Relaxed structures: I4/mmm TiAl3(101) on P63/mmc Mg(0001)

7 cells of TiAl3(101) on 15 of Mg(0001), with [10-1] along [11-20]; the film is strained by +1.9% and +0.7% in the plane and −0.7% along its normal. The learned potential PET-MAD placed the film on the substrate, for up to three pairs of terminations. DFT then relaxed up to 6 Å on each side of the interface, with the rest of the substrate held and the rest of the film rigid, and the same atoms of each slab alone.

The interface (84 Al, 75 Mg and 28 Ti atoms), relaxed in r2SCAN+rVV10:
187
Lattice="-9.4253 0 0 4.7126 -13.6042 0 0 0 38.4" pbc="T T F"
Mg -3.142 -12.697 6.641
Mg 0 -12.697 6.641
Mg 3.142 -12.697 6.641
Mg -4.713 -9.976 6.641
Mg -1.571 -9.976 6.641
Mg 1.571 -9.976 6.641
Mg -6.283 -7.255 6.641
Mg -3.142 -7.255 6.641
Mg 0 -7.255 6.641
Mg -4.712 -4.534 6.641
Mg -1.571 -4.534 6.641
Mg 1.571 -4.534 6.641
Mg -6.283 -1.814 6.641
Mg -3.142 -1.814 6.641
Mg 0 -1.814 6.641
Mg -4.711 -11.791 9.258
Mg -1.57 -11.791 9.258
Mg 1.572 -11.791 9.258
Mg -6.282 -9.07 9.258
Mg -3.14 -9.07 9.258
Mg 0.001 -9.07 9.258
Mg -4.711 -6.35 9.258
Mg -1.57 -6.35 9.258
Mg 1.572 -6.35 9.258
Mg -6.282 -3.629 9.258
Mg -3.14 -3.629 9.258
Mg 0.001 -3.629 9.258
Mg -7.853 -0.908 9.258
Mg -4.711 -0.908 9.258
Mg -1.57 -0.908 9.258
Mg -3.142 -12.697 11.855
Mg 0 -12.697 11.855
Mg 3.142 -12.697 11.855
Mg -4.713 -9.976 11.855
Mg -1.571 -9.976 11.855
Mg 1.571 -9.976 11.855
Mg -6.284 -7.256 11.855
Mg -3.142 -7.256 11.855
Mg 0 -7.256 11.855
Mg -4.713 -4.535 11.855
Mg -1.571 -4.535 11.855
Mg 1.571 -4.535 11.855
Mg -6.284 -1.814 11.855
Mg -3.142 -1.814 11.855
Mg 0 -1.814 11.855
Mg -6.282 -3.682 14.332
Mg 1.527 -11.771 14.381
Mg -1.538 -11.748 14.374
Mg -3.191 -9.078 14.423
Mg 0.052 -9.063 14.365
Mg -4.694 -6.419 14.418
Mg -1.615 -6.392 14.391
Mg 1.581 -6.299 14.352
Mg -3.124 -3.605 14.379
Mg -1.57 -0.955 14.433
Mg -7.885 -0.925 14.448
Mg -4.631 -11.774 14.472
Mg -6.268 -9.1 14.532
Mg -4.754 -0.864 14.637
Mg 0.025 -3.631 14.665
Mg 3.034 -12.656 16.694
Mg 0.095 -7.269 16.715
Mg -4.639 -4.601 16.738
Mg -1.604 -9.689 16.839
Mg -2.538 -12.846 16.926
Mg -6.578 -2.332 16.913
Mg -6.431 -7.012 16.953
Mg -1.792 -4.842 16.954
Mg 1.544 -9.888 17.121
Mg -3.114 -2.003 17.127
Mg -3.519 -7.389 17.343
Mg 1.075 -4.661 17.598
Mg -4.364 -10.627 17.713
Mg 0.142 -1.282 17.66
Mg 0.358 -12.744 17.769
Al -5.892 -8.822 19.075
Al -1.215 -6.928 19.068
Al -5.927 -4.944 19.096
Al -1.191 -3.117 19.132
Al -1.112 -10.847 19.203
Al -5.772 -1.089 19.186
Al 3.661 -12.748 19.294
Ti 1.604 -6.934 19.728
Ti -3.123 -4.978 19.737
Ti -3.046 -8.927 19.845
Ti -3.053 -12.783 19.863
Ti 1.686 -10.908 19.876
Ti -7.762 -2.962 19.875
Ti -3.012 -1.019 19.889
Al -5.011 -10.757 20.734
Al -0.317 -8.856 20.694
Al -5.048 -6.921 20.671
Al -0.325 -5.01 20.686
Al -5.025 -3.06 20.722
Al -0.297 -1.152 20.746
Al -0.295 -12.764 20.773
Al -2.347 -10.819 21.625
Al 2.359 -8.854 21.558
Al -2.355 -6.92 21.56
Al -7.069 -4.998 21.57
Al -2.359 -3.066 21.583
Al -7.039 -1.093 21.631
Al 2.368 -12.758 21.674
Al -4.285 -12.757 22.444
Al -4.278 -8.844 22.442
Al 0.431 -6.928 22.426
Al -4.284 -4.999 22.428
Al 0.432 -10.798 22.451
Al 0.435 -3.068 22.45
Al -4.275 -1.112 22.465
Ti -1.536 -12.758 23.324
Ti 3.174 -10.792 23.309
Ti -1.54 -8.858 23.303
Ti -6.254 -6.929 23.302
Ti -1.54 -4.996 23.303
Ti -6.252 -3.059 23.307
Ti -1.538 -1.121 23.314
Al 1.199 -12.759 24.197
Al -3.513 -10.812 24.185
Al 1.206 -8.866 24.18
Al -3.505 -6.928 24.18
Al 1.206 -4.998 24.18
Al -3.508 -3.059 24.183
Al -8.226 -1.105 24.185
Al 3.955 -12.76 25.039
Al -0.758 -10.817 25.039
Al -5.47 -8.873 25.039
Al -0.757 -6.93 25.039
Al -5.47 -4.986 25.039
Al -0.758 -3.043 25.039
Al -5.47 -1.099 25.039
Al -2.725 -12.762 25.901
Al 1.987 -10.819 25.901
Al -2.725 -8.875 25.901
Al 1.987 -6.932 25.901
Al -2.725 -4.988 25.901
Al -7.438 -3.045 25.901
Al -2.725 -1.101 25.901
Ti 0.021 -12.76 26.772
Ti -4.692 -10.817 26.772
Ti 0.021 -8.873 26.772
Ti -4.692 -6.93 26.772
Ti 0.021 -4.986 26.772
Ti -4.692 -3.043 26.772
Ti 0.021 -1.099 26.772
Al 2.752 -12.76 27.625
Al -1.961 -10.817 27.625
Al 2.752 -8.873 27.625
Al -1.96 -6.93 27.625
Al -6.673 -4.986 27.625
Al -1.96 -3.043 27.625
Al -6.673 -1.099 27.625
Al -3.902 -12.76 28.482
Al 0.81 -10.817 28.482
Al -3.902 -8.873 28.482
Al 0.81 -6.93 28.482
Al -3.902 -4.987 28.482
Al 0.81 -3.043 28.482
Al -3.902 -1.099 28.482
Al -1.161 -12.759 29.301
Al 3.552 -10.816 29.301
Al -1.161 -8.872 29.301
Al -5.873 -6.929 29.301
Al -1.161 -4.985 29.301
Al -5.873 -3.042 29.301
Al -1.161 -1.098 29.301
Ti 1.562 -12.762 30.247
Ti -3.151 -10.819 30.247
Ti 1.562 -8.875 30.247
Ti -3.151 -6.932 30.247
Ti 1.562 -4.988 30.247
Ti -3.151 -3.045 30.247
Ti -7.863 -1.101 30.247
Al 4.403 -12.758 31.063
Al -0.309 -10.815 31.063
Al -5.022 -8.871 31.063
Al -0.309 -6.928 31.063
Al -5.022 -4.984 31.063
Al -0.31 -3.041 31.063
Al -5.022 -1.097 31.063
Al -1.97 -12.759 31.797
Al 2.743 -10.815 31.797
Al -1.97 -8.872 31.797
Al -6.682 -6.928 31.797
Al -1.97 -4.985 31.797
Al -6.682 -3.041 31.797
Al -1.97 -1.098 31.797

The strained slab of I4/mmm TiAl3(101) alone (84 Al and 28 Ti atoms), relaxed in r2SCAN+rVV10:
112
Lattice="-9.4253 0 0 4.7126 -13.6042 0 0 0 25.92" pbc="T T F"
Al 3.509 -12.769 6.58
Al -1.204 -10.825 6.58
Al -5.916 -8.882 6.58
Al -1.204 -6.938 6.58
Al -5.916 -4.995 6.58
Al -1.204 -3.051 6.58
Al -5.916 -1.108 6.58
Ti -3.07 -12.772 7.315
Ti 1.643 -10.829 7.315
Ti -3.07 -8.885 7.315
Ti 1.643 -6.942 7.315
Ti -3.07 -4.998 7.315
Ti -7.782 -3.055 7.315
Ti -3.07 -1.112 7.315
Al -0.335 -12.772 8.176
Al -5.047 -10.829 8.176
Al -0.334 -8.885 8.176
Al -5.047 -6.942 8.176
Al -0.334 -4.998 8.176
Al -5.047 -3.055 8.176
Al -0.335 -1.111 8.176
Al 2.363 -12.77 9.078
Al -2.35 -10.827 9.078
Al 2.363 -8.883 9.078
Al -2.35 -6.94 9.078
Al -7.063 -4.996 9.078
Al -2.35 -3.053 9.078
Al -7.063 -1.109 9.078
Al -4.291 -12.769 9.931
Al 0.421 -10.825 9.931
Al -4.291 -8.882 9.931
Al 0.421 -6.938 9.931
Al -4.291 -4.995 9.931
Al 0.421 -3.052 9.931
Al -4.291 -1.108 9.931
Ti -1.546 -12.772 10.806
Ti 3.166 -10.828 10.806
Ti -1.546 -8.885 10.806
Ti -6.259 -6.941 10.806
Ti -1.546 -4.998 10.806
Ti -6.259 -3.054 10.806
Ti -1.546 -1.111 10.806
Al 1.197 -12.772 11.677
Al -3.515 -10.828 11.677
Al 1.197 -8.885 11.677
Al -3.515 -6.941 11.677
Al 1.198 -4.998 11.677
Al -3.515 -3.054 11.677
Al -8.228 -1.111 11.677
Al 3.945 -12.77 12.535
Al -0.767 -10.827 12.535
Al -5.48 -8.883 12.535
Al -0.767 -6.94 12.535
Al -5.48 -4.997 12.535
Al -0.767 -3.053 12.535
Al -5.48 -1.11 12.535
Al -2.735 -12.772 13.397
Al 1.977 -10.829 13.397
Al -2.735 -8.886 13.397
Al 1.977 -6.942 13.397
Al -2.735 -4.999 13.397
Al -7.448 -3.055 13.397
Al -2.735 -1.112 13.397
Ti 0.011 -12.77 14.268
Ti -4.701 -10.827 14.268
Ti 0.011 -8.884 14.268
Ti -4.701 -6.94 14.268
Ti 0.011 -4.997 14.268
Ti -4.702 -3.053 14.268
Ti 0.011 -1.11 14.268
Al 2.742 -12.77 15.121
Al -1.97 -10.827 15.121
Al 2.742 -8.883 15.121
Al -1.97 -6.94 15.121
Al -6.683 -4.997 15.121
Al -1.97 -3.053 15.121
Al -6.683 -1.11 15.121
Al -3.912 -12.771 15.977
Al 0.8 -10.827 15.977
Al -3.912 -8.884 15.977
Al 0.8 -6.94 15.977
Al -3.912 -4.997 15.977
Al 0.8 -3.053 15.977
Al -3.912 -1.11 15.977
Al -1.171 -12.77 16.797
Al 3.542 -10.826 16.797
Al -1.171 -8.883 16.797
Al -5.883 -6.939 16.797
Al -1.171 -4.996 16.797
Al -5.883 -3.052 16.797
Al -1.171 -1.109 16.797
Ti 1.552 -12.772 17.743
Ti -3.16 -10.829 17.743
Ti 1.552 -8.886 17.743
Ti -3.16 -6.942 17.743
Ti 1.552 -4.999 17.743
Ti -3.16 -3.055 17.743
Ti -7.873 -1.112 17.743
Al 4.393 -12.769 18.559
Al -0.319 -10.825 18.559
Al -5.032 -8.882 18.559
Al -0.319 -6.938 18.559
Al -5.032 -4.995 18.559
Al -0.319 -3.051 18.559
Al -5.032 -1.108 18.559
Al -1.98 -12.769 19.293
Al 2.733 -10.826 19.293
Al -1.98 -8.882 19.293
Al -6.692 -6.939 19.293
Al -1.98 -4.995 19.293
Al -6.692 -3.052 19.293
Al -1.98 -1.108 19.293

The interface (84 Al, 75 Mg and 28 Ti atoms), relaxed in r2SCAN+rVV10:
187
Lattice="-9.4253 0 0 4.7126 -13.6042 0 0 0 38.4" pbc="T T F"
Mg -3.142 -12.697 6.647
Mg 0 -12.697 6.647
Mg 3.142 -12.697 6.647
Mg -4.713 -9.976 6.647
Mg -1.571 -9.976 6.647
Mg 1.571 -9.976 6.647
Mg -6.283 -7.255 6.647
Mg -3.142 -7.255 6.647
Mg 0 -7.255 6.647
Mg -4.712 -4.534 6.647
Mg -1.571 -4.534 6.647
Mg 1.571 -4.534 6.647
Mg -6.283 -1.814 6.647
Mg -3.142 -1.814 6.647
Mg 0 -1.814 6.647
Mg -4.711 -11.791 9.263
Mg -1.57 -11.791 9.263
Mg 1.572 -11.791 9.263
Mg -6.282 -9.07 9.263
Mg -3.14 -9.07 9.263
Mg 0.001 -9.07 9.263
Mg -4.711 -6.35 9.263
Mg -1.57 -6.35 9.263
Mg 1.572 -6.35 9.263
Mg -6.282 -3.629 9.263
Mg -3.14 -3.629 9.263
Mg 0.001 -3.629 9.263
Mg -7.853 -0.908 9.263
Mg -4.711 -0.908 9.263
Mg -1.57 -0.908 9.263
Mg -3.142 -12.697 11.86
Mg 0 -12.697 11.86
Mg 3.142 -12.697 11.86
Mg -4.713 -9.976 11.86
Mg -1.571 -9.976 11.86
Mg 1.571 -9.976 11.86
Mg -6.284 -7.256 11.86
Mg -3.142 -7.256 11.86
Mg 0 -7.256 11.86
Mg -4.713 -4.535 11.86
Mg -1.571 -4.535 11.86
Mg 1.571 -4.535 11.86
Mg -6.284 -1.814 11.86
Mg -3.142 -1.814 11.86
Mg 0 -1.814 11.86
Mg 1.533 -6.406 14.338
Mg -3.162 -3.715 14.338
Mg -7.807 -0.89 14.318
Mg -4.738 -11.779 14.401
Mg -1.518 -11.75 14.371
Mg -3.194 -9.105 14.425
Mg 3.109 -9.119 14.418
Mg -0.044 -9.038 14.449
Mg -4.753 -6.372 14.405
Mg -4.754 -0.852 14.385
Mg -1.432 -0.868 14.427
Mg -0.034 -3.63 14.477
Mg 1.615 -11.826 14.573
Mg -1.608 -6.333 14.639
Mg -6.296 -3.57 14.666
Mg -3.122 -1.854 16.496
Mg -3.148 -12.55 16.73
Mg -6.274 -7.358 16.865
Mg 1.445 -5.001 16.884
Mg -1.579 -10.067 16.952
Mg -8.639 -1.964 16.963
Mg -0.014 -12.719 17.073
Mg 1.361 -9.76 17.078
Mg -3.388 -7.577 17.067
Mg -4.595 -4.69 17.063
Mg -5.157 -10.251 17.171
Mg -0.508 -7.271 17.398
Mg 3.498 -13.432 17.699
Mg -1.304 -3.978 17.665
Mg -5.75 -1.914 17.769
Al 1.733 -11.662 19.083
Al -3.218 -9.664 19.129
Al 1.635 -7.66 19.136
Al -2.933 -5.74 19.108
Al -7.651 -3.665 19.146
Al -2.923 -1.892 19.143
Al -7.698 -0.117 19.114
Al -0.068 -9.675 19.806
Al -4.822 -7.648 19.829
Al -0.053 -13.576 19.919
Al -4.782 -11.688 19.856
Al -0.057 -5.687 19.863
Al -4.759 -3.808 19.911
Al -0.174 -1.892 19.878
Ti -1.984 -11.61 20.655
Ti 2.748 -9.658 20.66
Ti -1.974 -7.731 20.668
Ti -6.688 -5.738 20.714
Ti 2.743 -13.528 20.774
Ti -1.962 -3.84 20.778
Ti -6.656 -1.877 20.816
Al -3.967 -13.568 21.618
Al 0.743 -11.588 21.587
Al -3.989 -9.648 21.614
Al 0.73 -7.719 21.606
Al -3.964 -5.779 21.6
Al 0.747 -3.803 21.629
Al -3.944 -1.884 21.635
Al -1.246 -9.662 22.43
Al -5.961 -7.713 22.443
Al -1.232 -13.516 22.473
Al 3.482 -11.582 22.458
Al -1.228 -5.791 22.46
Al -5.936 -3.836 22.484
Al -1.231 -1.88 22.49
Al 1.527 -13.526 23.324
Al -3.181 -11.598 23.305
Al 1.532 -9.656 23.303
Al -3.18 -7.713 23.307
Al 1.529 -5.77 23.314
Al -3.18 -3.837 23.332
Al -7.894 -1.878 23.342
Ti 4.268 -13.534 24.192
Ti -0.442 -11.586 24.186
Ti -5.154 -9.65 24.182
Ti -0.441 -7.723 24.181
Ti -5.156 -5.778 24.188
Ti -0.445 -3.831 24.195
Ti -5.157 -1.877 24.193
Al -2.414 -13.542 25.053
Al 2.299 -11.599 25.053
Al -2.414 -9.655 25.053
Al 2.298 -7.712 25.053
Al -2.414 -5.768 25.053
Al -7.127 -3.825 25.053
Al -2.414 -1.881 25.053
Al 0.34 -13.541 25.914
Al -4.373 -11.598 25.914
Al 0.34 -9.654 25.914
Al -4.373 -7.711 25.914
Al 0.34 -5.767 25.914
Al -4.373 -3.824 25.914
Al 0.34 -1.88 25.914
Al 3.085 -13.543 26.776
Al -1.628 -11.6 26.776
Al 3.085 -9.656 26.776
Al -1.628 -7.713 26.776
Al -6.34 -5.769 26.776
Al -1.628 -3.826 26.776
Al -6.34 -1.882 26.776
Ti -3.614 -13.543 27.632
Ti 1.099 -11.599 27.632
Ti -3.614 -9.656 27.632
Ti 1.099 -7.713 27.632
Ti -3.614 -5.769 27.632
Ti 1.099 -3.826 27.632
Ti -3.614 -1.882 27.632
Al -0.876 -13.543 28.503
Al 3.836 -11.599 28.503
Al -0.876 -9.656 28.503
Al -5.589 -7.712 28.503
Al -0.876 -5.769 28.503
Al -5.589 -3.825 28.503
Al -0.876 -1.882 28.503
Al 1.886 -13.542 29.322
Al -2.826 -11.598 29.322
Al 1.886 -9.655 29.322
Al -2.826 -7.711 29.322
Al 1.886 -5.768 29.322
Al -2.826 -3.825 29.322
Al -7.539 -1.881 29.322
Al 4.576 -13.543 30.267
Al -0.137 -11.599 30.267
Al -4.849 -9.656 30.267
Al -0.137 -7.712 30.267
Al -4.849 -5.769 30.267
Al -0.137 -3.825 30.267
Al -4.849 -1.882 30.267
Ti -2.097 -13.543 31.065
Ti 2.615 -11.6 31.065
Ti -2.097 -9.656 31.065
Ti 2.615 -7.713 31.065
Ti -2.097 -5.77 31.065
Ti -6.81 -3.826 31.065
Ti -2.097 -1.883 31.065
Al 0.758 -13.542 31.834
Al -3.955 -11.599 31.834
Al 0.758 -9.655 31.834
Al -3.955 -7.712 31.834
Al 0.758 -5.768 31.834
Al -3.955 -3.825 31.834
Al -8.668 -1.881 31.834

The strained slab of I4/mmm TiAl3(101) alone (84 Al and 28 Ti atoms), relaxed in r2SCAN+rVV10:
112
Lattice="-9.4253 0 0 4.7126 -13.6042 0 0 0 25.92" pbc="T T F"
Al -3.188 -13.546 6.611
Al 1.516 -11.603 6.611
Al -3.195 -9.658 6.61
Al 1.523 -7.715 6.611
Al -3.192 -5.772 6.611
Al -7.907 -3.828 6.611
Al -3.192 -1.884 6.611
Al -0.134 -13.546 7.322
Al -4.845 -11.603 7.322
Al -0.133 -9.656 7.322
Al -4.847 -7.713 7.322
Al -0.133 -5.772 7.322
Al -4.845 -3.828 7.322
Al -0.133 -1.882 7.322
Ti 2.699 -13.544 8.142
Ti -2.012 -11.6 8.142
Ti 2.7 -9.659 8.141
Ti -2.013 -7.715 8.142
Ti -6.726 -5.77 8.142
Ti -2.013 -3.827 8.142
Ti -6.725 -1.885 8.143
Al -4.003 -13.545 9.098
Al 0.709 -11.601 9.098
Al -4.004 -9.658 9.098
Al 0.709 -7.714 9.098
Al -4.004 -5.771 9.098
Al 0.709 -3.827 9.098
Al -4.004 -1.884 9.098
Al -1.264 -13.544 9.913
Al 3.449 -11.601 9.913
Al -1.263 -9.657 9.913
Al -5.976 -7.714 9.913
Al -1.264 -5.77 9.913
Al -5.976 -3.827 9.913
Al -1.263 -1.883 9.913
Al 1.514 -13.544 10.779
Al -3.199 -11.6 10.779
Al 1.514 -9.657 10.779
Al -3.199 -7.713 10.779
Al 1.514 -5.77 10.779
Al -3.199 -3.826 10.779
Al -7.911 -1.883 10.779
Ti 4.251 -13.545 11.646
Ti -0.462 -11.602 11.645
Ti -5.174 -9.658 11.645
Ti -0.462 -7.715 11.646
Ti -5.174 -5.771 11.646
Ti -0.462 -3.828 11.645
Ti -5.174 -1.884 11.646
Al -2.427 -13.546 12.514
Al 2.286 -11.603 12.514
Al -2.427 -9.66 12.514
Al 2.286 -7.716 12.514
Al -2.427 -5.773 12.514
Al -7.14 -3.829 12.514
Al -2.427 -1.886 12.514
Al 0.327 -13.545 13.375
Al -4.385 -11.602 13.375
Al 0.327 -9.659 13.375
Al -4.386 -7.715 13.375
Al 0.327 -5.772 13.375
Al -4.386 -3.828 13.375
Al 0.327 -1.885 13.375
Al 3.072 -13.547 14.237
Al -1.641 -11.604 14.237
Al 3.072 -9.661 14.237
Al -1.641 -7.717 14.237
Al -6.353 -5.774 14.237
Al -1.641 -3.83 14.237
Al -6.353 -1.887 14.237
Ti -3.627 -13.547 15.092
Ti 1.086 -11.604 15.092
Ti -3.627 -9.66 15.092
Ti 1.086 -7.717 15.092
Ti -3.627 -5.774 15.092
Ti 1.086 -3.83 15.092
Ti -3.627 -1.886 15.092
Al -0.889 -13.547 15.964
Al 3.823 -11.604 15.964
Al -0.889 -9.66 15.964
Al -5.602 -7.717 15.964
Al -0.889 -5.773 15.964
Al -5.602 -3.83 15.964
Al -0.889 -1.886 15.964
Al 1.873 -13.546 16.782
Al -2.839 -11.603 16.782
Al 1.873 -9.659 16.782
Al -2.839 -7.716 16.782
Al 1.873 -5.772 16.782
Al -2.839 -3.829 16.782
Al -7.552 -1.885 16.782
Al 4.563 -13.547 17.727
Al -0.15 -11.604 17.727
Al -4.862 -9.66 17.727
Al -0.15 -7.717 17.727
Al -4.862 -5.773 17.727
Al -0.15 -3.83 17.727
Al -4.862 -1.886 17.727
Ti -2.11 -13.548 18.525
Ti 2.602 -11.604 18.525
Ti -2.11 -9.661 18.525
Ti 2.602 -7.717 18.525
Ti -2.11 -5.774 18.525
Ti -6.823 -3.83 18.525
Ti -2.11 -1.887 18.525
Al 0.745 -13.546 19.294
Al -3.968 -11.603 19.294
Al 0.745 -9.66 19.294
Al -3.968 -7.716 19.294
Al 0.745 -5.773 19.294
Al -3.968 -3.829 19.294
Al -8.68 -1.886 19.294
